Relaxed structures from a DFT study of these cases:
- an O vacancy with added Se near the interface of amorphous SiO2 on amorphous InGaZnO4 (model 2)
- an O vacancy near the interface of amorphous SiO2 on amorphous InGaZnO4 (model 2)

They can include metastable forms and reference structures, such as a clean host or a free molecule. Learned potentials proposed many of the starting structures, and made any amorphous part.

A periodic cell (Ga20In20O149SeSi35Zn20), relaxed in r2SCAN:
245
Lattice="11 0 0 0 11 0 0 0 26.7144" pbc="T T T"
O 4.783 3.183 0.007
In 0.027 9.063 0.031
In 8.441 5.795 0.058
Zn 9.057 1.199 0.243
O 7.029 1.478 0.201
O 3.565 9.067 0.152
Zn 10.785 3.536 0.595
O 7.266 3.991 0.556
O 6.745 6.917 0.715
O 6.87 9.503 0.869
Zn 5.941 0.17 0.982
O 9.79 10.582 0.973
Ga 2.578 10.539 1.097
Zn 2.699 7.591 1.242
O 9.774 7.852 1.267
Zn 2.396 2.563 1.738
O 4.009 6.267 1.665
O 4.263 0.088 1.772
O 9.593 2.459 1.788
O 1.469 9.203 1.803
O 1.075 4.104 1.988
O 9.13 5.374 2.074
O 1.662 0.865 2.153
In 8.548 9.28 2.249
Zn 10.764 6.608 2.312
Zn 10.613 0.762 2.436
In 7.954 3.501 2.591
In 5.773 6.693 2.569
O 1.54 6.871 2.929
O 3.557 3.347 2.988
In 2.888 5.277 3.156
O 6.657 2.069 3.346
O 7.52 7.7 3.415
Ga 4.609 10.317 3.448
O 8.983 10.886 3.516
Ga 1.675 8.64 3.628
O 6.818 5.131 3.651
O 3.589 8.802 3.661
O 6.418 10.263 3.716
In 0.095 3.651 3.759
Ga 8.551 6.054 3.818
Zn 4.883 2.444 4.011
O 0.195 1.689 4.23
Zn 1.958 0.883 4.265
Ga 7.419 0.74 4.405
O 9.207 4.157 4.412
O 4.507 6.31 4.386
O 10.126 6.83 4.378
O 3.909 0.676 4.481
O 0.952 10.07 4.604
O 1.599 4.69 5.025
Zn 10.11 0.158 5.141
Zn 6.957 8.751 5.067
Ga 5.799 5.237 5.344
Ga 3.785 7.773 5.406
O 1.872 7.852 5.502
O 8.679 1.461 5.625
O 4.651 3.7 5.575
O 5.082 9.087 5.911
Ga 2.831 3.654 6.05
In 0.327 6.397 6.035
O 8.39 9.649 6.03
O 6.763 6.861 6.104
O 6.215 1.042 6.207
O 2.35 1.867 6.2
In 9.076 3.371 6.44
Ga 1.127 9.561 6.446
In 4.366 0.114 6.492
O 7.08 4.357 6.463
O 0.019 0.063 6.915
O 4.13 6.703 6.965
O 9.594 5.445 7.1
Zn 7.904 0.501 7.244
Zn 6.17 2.781 7.24
O 2.739 9.935 7.235
Ga 0.887 1.619 7.357
Ga 7.801 5.952 7.364
Zn 5.64 7.862 7.447
O 10.914 8.391 7.409
O 10.916 3.181 7.504
Ga 9.103 8.925 7.525
O 2.932 4.104 7.82
O 1.291 6.21 7.958
O 8.046 2.355 8.105
Ga 3.11 5.92 8.237
O 8.237 7.576 8.445
O 4.452 0.693 8.569
Zn 0.025 4.793 8.704
O 8.414 10.247 8.699
Zn 3.385 2.518 8.822
O 1.708 1.44 9.001
O 5.505 3.1 9.035
O 5.426 8.85 9.005
O 7.169 5.446 9.088
Ga 0.691 7.763 9.164
In 3.535 9.803 9.157
O 2.605 7.848 9.592
Ga 8.541 2.667 9.822
O 4.16 5.755 9.781
O 10.541 6.47 9.829
Ga 5.685 4.697 9.915
Zn 9.905 10.627 9.922
O 9.974 1.54 10.044
Ga 8.721 6.159 9.963
In 7.14 9.014 10.12
O 0.394 9.409 10.119
In 5.262 1.387 10.445
Ga 0.701 2.064 10.372
O 9.183 4.303 10.432
O 0.993 3.883 10.733
O 3.685 2.75 10.801
Ga 3.666 7.144 11.048
O 3.442 10.706 11.041
O 7.331 2.09 11.143
O 7.979 7.28 11.249
O 6.087 10.61 11.287
O 8.714 9.919 11.403
Ga 2.689 4.037 11.571
O 5.282 7.834 11.749
O 5.991 4.762 11.757
In 1.519 10.188 11.763
O 0.881 1.173 11.935
Zn 10.419 4.36 11.947
O 3.011 5.795 12.208
O 2.745 8.46 12.356
In 7.621 0.416 12.482
In 9.398 8.386 12.622
In 4.533 9.664 12.553
Zn 6.937 3.372 12.707
In 6.612 6.475 12.743
Zn 1.655 7.15 13.19
O 2.572 3.524 13.335
Se 10.577 6.245 13.337
O 0.191 9.362 13.284
O 6.202 1.754 13.497
O 10.257 3.075 13.605
In 1.137 2.014 13.822
O 8.03 4.438 13.866
O 2.023 0.004 13.984
O 7.872 7.624 13.964
O 8.496 10.573 14.091
O 5.303 10.464 14.224
In 3.49 5.09 14.273
O 5.258 6.31 14.463
Si 0.894 10.053 14.601
Si 5.429 0.983 14.723
Si 9.188 3.664 14.721
O 4.009 1.696 15.044
O 2.267 6.536 15.102
O 10.775 10.941 15.369
O 8.476 2.431 15.521
Si 9.239 10.417 15.498
Si 8.053 7.749 15.581
O 1.427 8.942 15.626
O 1.583 2.659 15.694
O 4.014 8.352 15.689
Si 5.23 7.298 15.8
O 9.223 8.825 15.84
O 9.955 4.495 15.921
Si 2.508 7.842 16.04
O 6.259 1.145 16.105
Si 3.096 2.487 16.104
O 6.56 8.141 16.079
O 3.879 4.011 16.193
O 8.421 6.447 16.428
Si 7.74 1.505 16.625
O 8.585 0.145 16.764
O 4.9 6.28 17.017
Si 9.445 5.428 17.145
Si 4.732 4.739 17.426
O 3.13 1.87 17.581
O 6.164 4.061 17.578
O 2.41 7.599 17.614
O 7.711 2.118 18.115
O 10.538 6.226 18.054
O 8.639 4.573 18.246
O 0.725 0.754 18.392
Si 7.388 3.627 18.56
Si 2.013 1.734 18.735
O 3.907 4.593 18.784
O 1.413 3.162 19.201
Si 2.529 7.894 19.191
O 9.887 9.745 19.259
O 2.98 9.406 19.529
Si 10.851 0.035 19.569
Si 10.812 6.52 19.646
O 1.102 7.477 19.806
O 2.906 1.056 19.905
O 3.641 6.96 19.867
O 7.051 3.736 20.116
Si 3.812 5.403 20.194
O 9.908 1.114 20.349
O 0.055 5.089 20.397
O 9.643 7.392 20.383
Si 2.563 10.611 20.535
Si 1.214 3.965 20.597
Si 9.279 8.961 20.591
O 0.965 10.536 20.649
O 2.576 4.752 20.99
O 5.167 5.324 21.021
O 7.688 9.045 20.956
Si 6.412 4.406 21.439
O 0.959 2.842 21.738
Si 9.402 0.565 21.8
O 9.821 9.947 21.827
O 7.78 0.528 21.911
O 3.208 10.571 21.985
O 7.434 5.353 22.216
Si 7.24 10.003 22.221
O 5.834 3.186 22.313
O 5.647 9.886 22.319
O 10.063 1.487 22.946
Si 4.403 10.606 23.045
Si 0.484 2.252 23.162
O 8.816 7.384 23.315
O 9.704 5 23.37
O 4.897 1.064 23.523
Si 8.313 5.84 23.482
Si 5.309 2.604 23.696
O 7.849 9.704 23.703
O 1.413 1.214 24.019
O 3.96 3.361 24.236
O 0.526 3.477 24.203
O 1.009 6.003 24.288
Si 8.896 8.637 24.345
O 3.847 9.851 24.345
Si 10.841 4.896 24.483
O 6.478 2.834 24.804
O 10.335 9.143 24.799
O 7.613 5.593 24.887
O 3.291 7.299 24.859
Si 2.095 6.365 25.431
O 5.629 8.367 25.439
Si 4.036 8.646 25.385
Si 1.231 1.271 25.647
Si 3.482 3.52 25.767
O 8.203 8.14 25.759
O 2.756 4.943 25.981
O 10.278 4.916 26.026
O 10.816 1.85 26.181
O 2.408 2.345 26.271
O 1.553 10.809 26.255
Si 6.394 2.929 26.423
Si 6.79 8.264 26.527
O 1.329 7.166 26.606

A periodic cell (Ga20In20O149SeSi35Zn20, charge +2), relaxed in r2SCAN:
245
Lattice="11 0 0 0 11 0 0 0 26.7144" pbc="T T T"
O 4.728 3.124 0.036
O 1.296 7.007 0.033
In 10.98 9.064 -0.002
In 8.385 5.832 0.102
O 3.495 9.078 0.099
Zn 8.975 1.133 0.222
O 6.986 1.474 0.178
Zn 10.672 3.441 0.564
O 7.207 3.997 0.599
O 6.673 6.942 0.712
O 6.8 9.505 0.892
Zn 5.884 0.18 0.957
O 9.742 10.53 0.961
Ga 2.522 10.525 1.072
Zn 2.762 7.622 1.249
O 9.777 7.747 1.173
Zn 2.31 2.582 1.702
Zn 0.02 6.316 1.684
O 3.986 6.261 1.74
O 4.214 0.027 1.762
O 9.532 2.383 1.792
O 1.462 9.147 1.789
O 0.967 4.142 1.926
O 1.598 0.853 2.108
O 9.167 5.35 2.066
In 8.545 9.183 2.193
Zn 10.548 0.717 2.426
In 7.942 3.491 2.603
In 5.783 6.666 2.594
O 1.4 6.771 2.985
O 3.387 3.303 3.081
In 2.868 5.295 3.233
O 6.623 2.035 3.325
O 7.524 7.673 3.395
Ga 4.568 10.214 3.412
O 8.951 10.786 3.493
O 6.853 5.121 3.646
Ga 1.6 8.526 3.606
O 3.533 8.711 3.697
In 0.133 3.59 3.755
Ga 8.675 6.088 3.768
O 6.363 10.187 3.752
Zn 4.831 2.387 3.947
Zn 1.947 0.78 4.166
O 0.212 1.624 4.252
O 3.879 0.605 4.419
Ga 7.381 0.673 4.35
O 9.256 4.141 4.38
O 4.497 6.248 4.468
O 0.952 9.971 4.593
O 9.926 6.986 4.718
Zn 10.097 0.044 5.091
O 1.579 4.646 5.075
Zn 6.961 8.684 5.073
Ga 5.845 5.15 5.307
Ga 3.764 7.707 5.474
O 8.662 1.357 5.563
O 4.676 3.628 5.571
O 1.85 7.746 5.569
Ga 2.849 3.583 6.02
O 5.073 8.996 5.956
In 0.288 6.338 6.089
O 6.74 6.788 6.138
O 8.345 9.601 6.096
O 6.209 0.988 6.178
O 2.466 1.767 6.252
In 9.066 3.248 6.336
In 4.352 0.065 6.417
O 7.124 4.272 6.426
Ga 1.163 9.441 6.432
O 10.99 10.9 6.874
O 9.644 5.274 7.139
O 4.024 6.694 7.134
Zn 7.886 0.412 7.196
Zn 6.172 2.71 7.192
O 2.749 9.89 7.234
Ga 0.927 1.418 7.269
O 10.936 2.949 7.273
Ga 7.865 5.86 7.279
Zn 5.646 7.751 7.477
O 10.997 8.331 7.538
Ga 9.213 8.912 7.512
O 2.848 4.053 7.797
O 8.091 2.275 8.093
Ga 2.994 5.835 8.341
O 1.13 6.122 8.26
Zn 0.124 4.435 8.443
O 8.462 7.468 8.41
O 4.52 0.621 8.502
Zn 3.35 2.361 8.666
O 8.508 10.209 8.719
O 1.665 1.277 8.952
O 5.504 3.096 8.978
O 7.07 5.544 9.008
O 5.531 8.761 9.036
In 3.649 9.724 9.102
Ga 0.736 7.797 9.299
O 2.658 7.811 9.652
Ga 8.639 2.727 9.762
Ga 8.669 6.237 9.844
O 9.438 4.479 9.948
Ga 5.71 4.679 9.857
Zn 9.989 10.727 9.892
O 3.941 5.478 10.015
In 7.23 9.082 10.119
O 0.483 9.512 10.146
O 10.065 1.64 10.185
In 5.314 1.368 10.349
O 1.279 3.933 10.336
Ga 0.859 2.102 10.353
O 3.579 2.507 10.64
O 10.532 6.947 10.574
O 3.607 10.646 10.995
O 7.406 2.228 11.105
Ga 3.01 4.167 11.24
Zn 10.887 5.048 11.174
Ga 3.588 7.147 11.204
O 7.955 7.264 11.227
O 6.233 10.653 11.257
O 8.868 9.913 11.419
O 6.044 4.804 11.661
In 1.68 10.199 11.692
O 5.295 7.736 11.789
O 1.102 1.236 11.937
O 2.599 5.88 12.254
In 9.632 8.178 12.273
In 7.8 0.546 12.352
O 2.819 8.493 12.395
In 4.688 9.625 12.523
Zn 6.683 3.403 12.763
In 6.71 6.43 12.829
O 3.532 3.521 12.951
Se 0.266 4.734 13.399
Zn 1.631 7.315 13.401
O 0.346 8.903 13.382
O 6.243 1.725 13.494
In 2.253 1.921 13.475
O 9.998 3.484 13.832
O 2.159 10.787 13.817
O 7.667 4.702 13.938
O 8.431 7.414 13.887
O 8.421 10.944 14.127
O 5.3 10.441 14.237
In 3.331 5.062 14.276
O 5.124 6.315 14.333
Si 0.983 9.955 14.559
Si 5.548 0.929 14.742
Si 8.844 4.044 14.863
O 4.077 1.639 15.07
O 10.881 10.985 15.076
O 2.017 3.129 15.158
O 2.204 6.611 15.174
Si 9.322 10.646 15.391
Si 8.202 7.877 15.456
O 6.611 8.2 15.484
O 8.182 2.799 15.626
Si 5.292 7.305 15.639
O 4.06 8.339 15.725
O 1.519 9.049 15.768
O 9.227 9.07 15.752
O 9.696 4.903 15.955
Si 3.264 2.663 16.052
O 6.339 1.074 16.15
O 4.154 4.066 16.188
Si 2.567 7.889 16.156
O 8.879 0.478 16.686
Si 7.769 1.639 16.672
O 8.356 6.856 16.69
O 5.254 6.336 16.937
Si 9.312 5.712 17.312
O 2.845 2.014 17.419
Si 4.832 4.88 17.473
O 2.539 7.61 17.72
O 6.078 4.046 17.966
O 7.759 2.18 18.184
O 10.517 6.354 18.176
O 8.541 4.742 18.328
O 0.6 0.844 18.358
O 3.716 4.922 18.612
Si 1.871 1.831 18.69
Si 7.439 3.652 18.745
O 1.311 3.249 19.209
Si 2.583 7.972 19.304
O 9.849 9.797 19.279
Si 10.784 0.109 19.571
O 3.013 9.499 19.57
O 2.874 1.15 19.756
Si 10.841 6.628 19.762
O 1.129 7.591 19.865
O 3.658 7.061 20.075
Si 3.81 5.465 20.154
O 7.304 3.635 20.334
O 9.843 1.187 20.351
O 0.101 5.198 20.499
O 9.668 7.475 20.5
Si 2.554 10.749 20.5
Si 1.218 4.025 20.635
Si 9.259 9.037 20.633
O 0.954 10.657 20.614
O 5.255 5.19 20.748
O 2.638 4.732 20.973
O 7.665 9.102 20.966
Si 6.415 4.354 21.477
Si 9.336 0.645 21.805
O 0.957 2.895 21.766
O 9.799 10.042 21.844
O 7.716 0.586 21.916
O 3.211 10.822 21.945
Si 7.187 10.055 22.221
O 5.717 3.179 22.326
O 7.277 5.385 22.333
O 5.594 9.91 22.293
O 9.999 1.572 22.943
Si 4.365 10.638 23.036
Si 0.438 2.29 23.168
O 8.721 7.411 23.336
O 9.61 5.023 23.426
Si 8.222 5.874 23.543
O 4.931 1.02 23.657
Si 5.27 2.59 23.732
O 7.805 9.76 23.701
O 1.352 1.223 24.009
O 0.462 3.492 24.237
O 3.729 9.773 24.233
O 3.891 3.303 24.255
Si 8.829 8.674 24.346
O 0.938 6.007 24.357
Si 10.761 4.902 24.52
O 6.437 2.91 24.821
O 10.293 9.137 24.777
O 3.212 7.254 24.923
O 7.546 5.647 24.962
Si 3.964 8.634 25.336
O 5.561 8.393 25.418
Si 2.05 6.286 25.492
Si 1.158 1.234 25.629
Si 3.432 3.452 25.785
O 8.134 8.219 25.769
O 2.719 4.876 26.017
O 10.224 4.914 26.079
O 10.733 1.791 26.161
O 1.48 10.767 26.232
O 2.339 2.293 26.29
Si 6.353 2.94 26.44
Si 6.713 8.291 26.518

A periodic cell (Ga20In20O149SeSi35Zn20, charge +1, net moment 1 μB), relaxed in r2SCAN:
245
Lattice="11 0 0 0 11 0 0 0 26.7144" pbc="T T T"
O 4.777 3.078 0.012
In 8.392 5.723 0.015
O 1.347 6.986 0.031
In 0.036 9.089 0.019
O 3.569 9.075 0.146
Zn 9.016 1.135 0.217
O 7.02 1.408 0.199
Zn 10.719 3.435 0.559
O 7.245 3.942 0.563
O 6.756 6.887 0.697
O 6.908 9.461 0.883
Zn 5.946 0.101 1.008
O 9.801 10.559 0.97
Ga 2.576 10.553 1.091
O 9.877 7.809 1.241
Zn 2.778 7.634 1.282
Zn 2.343 2.63 1.688
Zn 0.056 6.327 1.698
O 4.053 6.285 1.715
O 4.259 0.056 1.783
O 9.543 2.4 1.753
O 1.49 9.193 1.79
O 0.98 4.18 1.915
O 9.173 5.369 2.01
O 1.649 0.901 2.101
In 8.633 9.211 2.232
Zn 10.596 0.771 2.421
In 7.982 3.518 2.599
In 5.838 6.706 2.579
O 1.49 6.821 2.944
O 3.442 3.357 3.035
In 2.945 5.344 3.238
O 6.649 2.089 3.327
O 7.56 7.715 3.405
Ga 4.586 10.274 3.46
O 8.986 10.851 3.495
Ga 1.595 8.583 3.614
O 6.89 5.165 3.653
Ga 8.709 6.121 3.731
O 3.535 8.778 3.683
O 6.396 10.244 3.719
In 0.192 3.679 3.786
Zn 4.858 2.447 3.958
Zn 1.97 0.863 4.189
O 0.223 1.699 4.21
Ga 7.412 0.721 4.334
O 3.904 0.675 4.442
O 9.282 4.195 4.359
O 4.545 6.34 4.437
O 10.043 6.998 4.584
O 0.947 10.058 4.581
Zn 10.12 0.156 5.106
O 1.637 4.724 5.059
Zn 6.963 8.741 5.077
Ga 5.862 5.247 5.316
Ga 3.77 7.801 5.437
O 4.689 3.716 5.548
O 1.849 7.851 5.537
O 8.659 1.442 5.556
O 5.071 9.109 5.921
Ga 2.876 3.659 6.045
In 0.304 6.435 6.083
O 8.364 9.67 6.061
O 6.197 1.067 6.2
O 2.445 1.854 6.202
O 6.724 6.885 6.181
In 9.044 3.348 6.33
Ga 1.152 9.554 6.428
In 4.339 0.17 6.473
O 7.106 4.372 6.46
O 0.025 0.04 6.886
O 9.587 5.412 7.115
O 4.015 6.79 7.056
Zn 7.88 0.501 7.194
Zn 6.161 2.794 7.207
O 10.944 3.104 7.24
O 2.74 9.98 7.243
Ga 0.946 1.571 7.296
Ga 7.803 5.949 7.372
Zn 5.583 7.887 7.483
O 10.961 8.417 7.484
Ga 9.166 8.977 7.514
O 2.915 4.14 7.807
O 8.06 2.368 8.059
O 1.147 6.178 8.148
Ga 3.02 5.941 8.306
Zn 10.96 4.612 8.439
O 8.372 7.586 8.453
O 4.484 0.735 8.572
O 8.466 10.291 8.695
Zn 3.412 2.565 8.825
O 1.737 1.495 8.963
O 5.531 3.17 9.006
O 5.457 8.899 9.039
O 7.11 5.591 9.128
In 3.541 9.861 9.161
Ga 0.723 7.886 9.252
O 2.624 7.881 9.606
Ga 8.613 2.781 9.737
Ga 5.662 4.756 9.915
O 4.05 5.706 9.878
Ga 8.7 6.376 9.923
Zn 9.989 10.747 9.865
O 10.045 1.672 9.968
O 9.429 4.5 9.952
In 7.186 9.163 10.111
O 0.539 9.618 10.063
O 10.534 6.88 10.312
In 5.347 1.448 10.402
Ga 0.773 2.143 10.354
O 1.224 3.96 10.552
O 3.767 2.756 10.818
O 3.482 10.752 11.049
O 7.436 2.242 11.114
Ga 3.617 7.195 11.107
Zn 10.85 5.084 11.211
O 7.953 7.415 11.312
O 6.173 10.709 11.303
O 8.815 10.06 11.377
Ga 2.843 4.117 11.547
O 5.988 4.809 11.759
O 5.246 7.865 11.779
In 1.549 10.289 11.809
O 0.893 1.261 11.914
O 2.942 5.88 12.267
O 2.715 8.534 12.381
In 7.746 0.561 12.455
In 4.571 9.721 12.525
Zn 6.944 3.434 12.723
In 6.559 6.513 12.778
In 9.25 8.569 12.758
Se 10.528 6.162 13.21
O 2.537 3.586 13.288
Zn 1.59 7.309 13.31
O 0.197 9.231 13.346
O 6.275 1.766 13.501
In 1.051 2.123 13.811
O 10.107 2.864 13.759
O 8.009 4.474 13.905
O 1.889 0.061 13.978
O 7.901 7.516 14.049
O 8.454 10.414 14.036
O 5.246 10.5 14.233
In 3.374 5.131 14.33
O 5.176 6.339 14.48
Si 0.825 10.074 14.642
Si 5.399 1.025 14.692
Si 9.126 3.646 14.77
O 3.98 1.774 14.937
O 2.152 6.616 15.135
O 10.659 10.926 15.364
Si 9.144 10.374 15.508
O 8.341 2.572 15.717
O 1.595 2.788 15.658
Si 8.005 7.698 15.674
O 3.963 8.375 15.736
O 1.407 9.036 15.713
O 9.964 4.62 15.832
Si 5.169 7.309 15.829
O 9.168 8.795 15.897
O 6.146 1.183 16.117
Si 3.095 2.519 16.063
Si 2.458 7.897 16.107
O 6.509 8.145 16.089
O 3.898 4.026 16.206
O 8.346 6.432 16.579
O 8.443 0.142 16.709
Si 7.611 1.519 16.687
O 4.847 6.295 17.046
Si 9.449 5.401 17.17
Si 4.761 4.742 17.442
O 3.103 1.816 17.499
O 6.228 4.13 17.549
O 2.357 7.601 17.663
O 10.536 6.204 18.075
O 7.552 2.039 18.209
O 8.738 4.395 18.201
O 0.72 0.714 18.368
Si 7.391 3.602 18.565
Si 2.015 1.694 18.688
O 3.978 4.531 18.816
O 1.423 3.123 19.165
Si 2.524 7.857 19.246
O 9.912 9.703 19.255
Si 10.858 0.009 19.564
O 2.987 9.36 19.588
Si 10.812 6.477 19.674
O 2.933 1.021 19.839
O 3.655 6.906 19.859
O 1.11 7.418 19.871
O 7.047 3.806 20.104
Si 3.816 5.354 20.216
O 9.894 1.084 20.324
O 0.034 5.028 20.39
O 9.642 7.355 20.393
Si 2.578 10.61 20.537
Si 1.204 3.911 20.569
Si 9.287 8.929 20.588
O 0.978 10.551 20.654
O 7.695 9.01 20.944
O 2.554 4.711 20.971
O 5.125 5.284 21.113
Si 6.417 4.403 21.459
O 0.958 2.784 21.707
Si 9.388 0.54 21.779
O 9.825 9.927 21.815
O 7.768 0.494 21.888
O 3.229 10.63 21.983
O 7.451 5.367 22.195
Si 7.239 9.967 22.207
O 5.91 3.142 22.323
O 5.647 9.826 22.304
O 10.043 1.468 22.924
Si 4.425 10.573 23.039
Si 0.473 2.214 23.135
O 8.849 7.375 23.308
O 9.718 4.991 23.366
O 4.973 1.003 23.548
Si 8.33 5.837 23.461
Si 5.364 2.552 23.695
O 7.856 9.684 23.692
O 1.397 1.17 23.991
O 3.994 3.289 24.22
O 0.527 3.443 24.177
Si 8.912 8.627 24.336
O 3.835 9.793 24.312
O 1.025 5.965 24.351
Si 10.847 4.859 24.481
O 6.51 2.805 24.82
O 7.597 5.578 24.849
O 10.353 9.138 24.789
O 3.268 7.266 24.942
O 5.634 8.355 25.448
Si 4.04 8.625 25.388
Si 2.118 6.275 25.5
Si 1.212 1.223 25.614
Si 3.503 3.432 25.745
O 8.219 8.121 25.746
O 2.81 4.863 25.993
O 10.267 4.871 26.023
O 10.788 1.786 26.142
O 2.389 2.295 26.245
O 1.548 10.768 26.235
Si 6.394 2.86 26.435
Si 6.81 8.243 26.52

A periodic cell (Ga20In20O149SeSi35Zn20), relaxed in r2SCAN:
245
Lattice="11 0 0 0 11 0 0 0 26.7144" pbc="T T T"
O 4.747 3.187 0.004
In 10.987 9.043 0.046
In 8.413 5.794 0.09
O 3.523 9.046 0.15
Zn 9.021 1.176 0.238
O 6.987 1.472 0.183
Zn 10.743 3.519 0.613
O 7.232 3.98 0.569
O 6.717 6.914 0.741
O 6.814 9.493 0.884
Zn 5.899 0.171 0.97
O 9.747 10.558 0.979
Ga 2.544 10.519 1.098
Zn 2.663 7.565 1.24
O 9.731 7.825 1.286
Zn 2.359 2.552 1.742
O 3.971 6.247 1.688
O 4.231 0.052 1.78
O 9.55 2.426 1.787
O 1.437 9.182 1.808
O 1.035 4.085 2.01
O 9.098 5.348 2.097
O 1.633 0.847 2.155
Zn 10.719 6.586 2.345
In 8.495 9.256 2.259
Zn 10.579 0.743 2.436
In 7.918 3.465 2.597
In 5.737 6.668 2.589
O 1.5 6.848 2.938
O 3.51 3.323 3.017
In 2.85 5.26 3.183
O 6.623 2.034 3.366
O 7.483 7.662 3.447
Ga 4.584 10.274 3.45
O 8.957 10.849 3.525
Ga 1.638 8.609 3.631
O 6.779 5.096 3.657
O 3.548 8.768 3.687
O 6.391 10.216 3.728
In 0.081 3.634 3.796
Ga 8.517 6.017 3.838
Zn 4.844 2.413 4.027
O 0.179 1.663 4.236
Zn 1.946 0.859 4.255
Ga 7.388 0.696 4.417
O 9.173 4.11 4.412
O 4.462 6.274 4.415
O 10.086 6.776 4.432
O 3.894 0.637 4.482
O 0.936 10.04 4.609
Zn 10.105 0.12 5.134
O 1.56 4.684 5.071
Zn 6.91 8.704 5.097
Ga 5.765 5.181 5.343
Ga 3.736 7.741 5.432
O 1.813 7.804 5.534
O 8.663 1.393 5.632
O 4.613 3.668 5.605
O 5.054 9.04 5.928
O 8.356 9.588 6.048
Ga 2.797 3.649 6.09
In 0.269 6.366 6.127
O 6.675 6.78 6.148
O 6.211 0.992 6.213
O 2.37 1.841 6.203
In 9.058 3.302 6.417
O 7.069 4.279 6.434
Ga 1.115 9.514 6.449
In 4.351 0.085 6.495
O 0.007 0.006 6.918
O 3.998 6.713 7.019
O 9.577 5.37 7.153
O 2.722 9.915 7.235
Zn 7.901 0.439 7.256
Ga 0.914 1.537 7.344
Zn 6.168 2.721 7.255
O 10.922 3.081 7.402
Ga 7.759 5.851 7.356
O 10.909 8.35 7.438
Zn 5.565 7.807 7.483
Ga 9.093 8.869 7.529
O 2.838 4.131 7.857
O 8.053 2.315 8.106
O 1.117 6.145 8.2
Ga 3.011 5.951 8.335
O 8.234 7.48 8.39
O 4.452 0.68 8.561
Zn 0.066 4.538 8.703
O 8.442 10.189 8.714
Zn 3.406 2.544 8.83
O 1.738 1.455 8.993
O 5.479 3.084 9.028
O 5.425 8.851 9.013
O 7.224 5.318 9.101
Ga 0.708 7.862 9.243
In 3.51 9.806 9.165
O 2.633 7.803 9.575
Ga 8.604 2.729 9.783
O 4.19 5.751 9.79
Ga 5.697 4.672 9.936
Ga 8.769 6.229 9.86
Zn 9.963 10.631 9.893
O 10.006 1.567 10.047
O 0.64 9.649 9.992
O 9.489 4.4 10.159
In 7.129 9.007 10.16
O 10.378 7.141 10.276
Ga 0.748 2.046 10.384
In 5.265 1.366 10.454
O 1.062 3.879 10.706
O 3.704 2.735 10.82
O 3.549 10.732 11.049
O 7.417 2.183 11.129
Ga 3.728 7.142 11.065
O 7.903 7.214 11.178
O 6.186 10.642 11.279
O 8.822 9.862 11.388
Ga 2.736 4.031 11.601
O 5.341 7.852 11.746
O 5.987 4.755 11.774
In 1.615 10.245 11.786
Zn 10.514 4.377 11.919
O 0.898 1.2 11.963
O 3.056 5.793 12.214
In 9.621 8.132 12.261
O 2.812 8.461 12.313
In 7.766 0.461 12.39
In 4.613 9.668 12.565
Zn 6.898 3.367 12.759
In 6.677 6.462 12.759
Zn 1.699 7.203 13.204
O 0.279 9.266 13.244
O 2.565 3.529 13.36
Se 10.685 6.145 13.427
O 6.197 1.726 13.452
O 10.244 3.072 13.592
O 8.052 4.509 13.805
O 8.008 7.694 13.821
In 1.125 1.998 13.862
O 2.101 10.956 13.918
O 8.469 10.908 14.151
In 3.509 5.108 14.269
O 5.316 10.443 14.259
O 5.288 6.326 14.429
Si 0.961 10.014 14.546
Si 5.488 0.965 14.725
Si 9.185 3.717 14.694
O 4.074 1.692 15.086
O 2.32 6.575 15.115
O 10.872 0.007 15.23
Si 8.153 7.846 15.432
Si 9.313 10.556 15.437
O 8.393 2.552 15.499
O 1.62 2.62 15.715
O 4.084 8.357 15.717
O 1.488 8.976 15.653
O 9.272 8.963 15.73
Si 5.313 7.311 15.766
O 9.96 4.501 15.924
O 6.643 8.175 15.941
O 6.335 1.1 16.105
Si 3.141 2.491 16.116
Si 2.575 7.869 16.065
O 3.896 4.037 16.171
O 8.557 6.566 16.299
Si 7.795 1.552 16.615
O 8.775 0.284 16.765
O 5.062 6.274 16.988
Si 9.431 5.485 17.103
Si 4.688 4.779 17.438
O 3.161 1.931 17.619
O 2.496 7.605 17.639
O 5.999 3.963 17.799
O 7.764 2.172 18.104
O 8.479 4.713 18.148
O 10.527 6.21 18.067
O 0.74 0.778 18.393
Si 7.375 3.646 18.597
Si 2.019 1.768 18.748
O 3.691 4.789 18.683
O 1.397 3.182 19.223
Si 2.538 7.933 19.216
O 9.889 9.763 19.256
O 2.967 9.456 19.521
Si 10.848 0.06 19.56
Si 10.81 6.539 19.646
O 1.087 7.518 19.772
O 2.902 1.095 19.931
O 3.617 7.035 19.995
O 7.22 3.708 20.193
Si 3.778 5.449 20.168
O 9.895 1.133 20.339
O 0.075 5.126 20.423
O 9.64 7.409 20.384
Si 2.551 10.645 20.545
Si 1.222 3.987 20.619
Si 9.275 8.979 20.584
O 0.953 10.571 20.656
O 5.215 5.257 20.816
O 7.681 9.057 20.949
O 2.6 4.751 21.017
Si 6.425 4.396 21.419
Si 9.386 0.581 21.787
O 0.953 2.867 21.76
O 9.808 9.965 21.823
O 7.765 0.539 21.903
O 3.19 10.577 21.997
Si 7.229 10.013 22.213
O 5.779 3.215 22.301
O 7.342 5.394 22.265
O 5.635 9.893 22.313
O 10.043 1.499 22.938
Si 4.394 10.611 23.047
Si 0.461 2.261 23.169
O 8.785 7.383 23.343
O 9.631 4.982 23.398
O 4.887 1.072 23.518
Si 8.256 5.849 23.515
Si 5.276 2.619 23.687
O 7.83 9.714 23.7
O 1.387 1.22 24.027
O 3.918 3.356 24.234
O 0.481 3.476 24.221
O 0.946 6.003 24.292
Si 8.863 8.645 24.36
O 3.848 9.858 24.354
Si 10.784 4.889 24.498
O 6.443 2.86 24.797
O 3.233 7.306 24.84
O 10.306 9.143 24.814
O 7.566 5.616 24.929
Si 2.046 6.364 25.421
Si 3.999 8.636 25.381
O 5.587 8.328 25.45
Si 1.2 1.265 25.654
Si 3.443 3.521 25.765
O 8.165 8.166 25.777
O 2.719 4.947 25.97
O 10.238 4.905 26.048
O 10.782 1.837 26.191
O 2.372 2.347 26.282
O 1.524 10.802 26.259
Si 6.359 2.933 26.417
Si 6.747 8.254 26.54
O 1.29 7.157 26.609
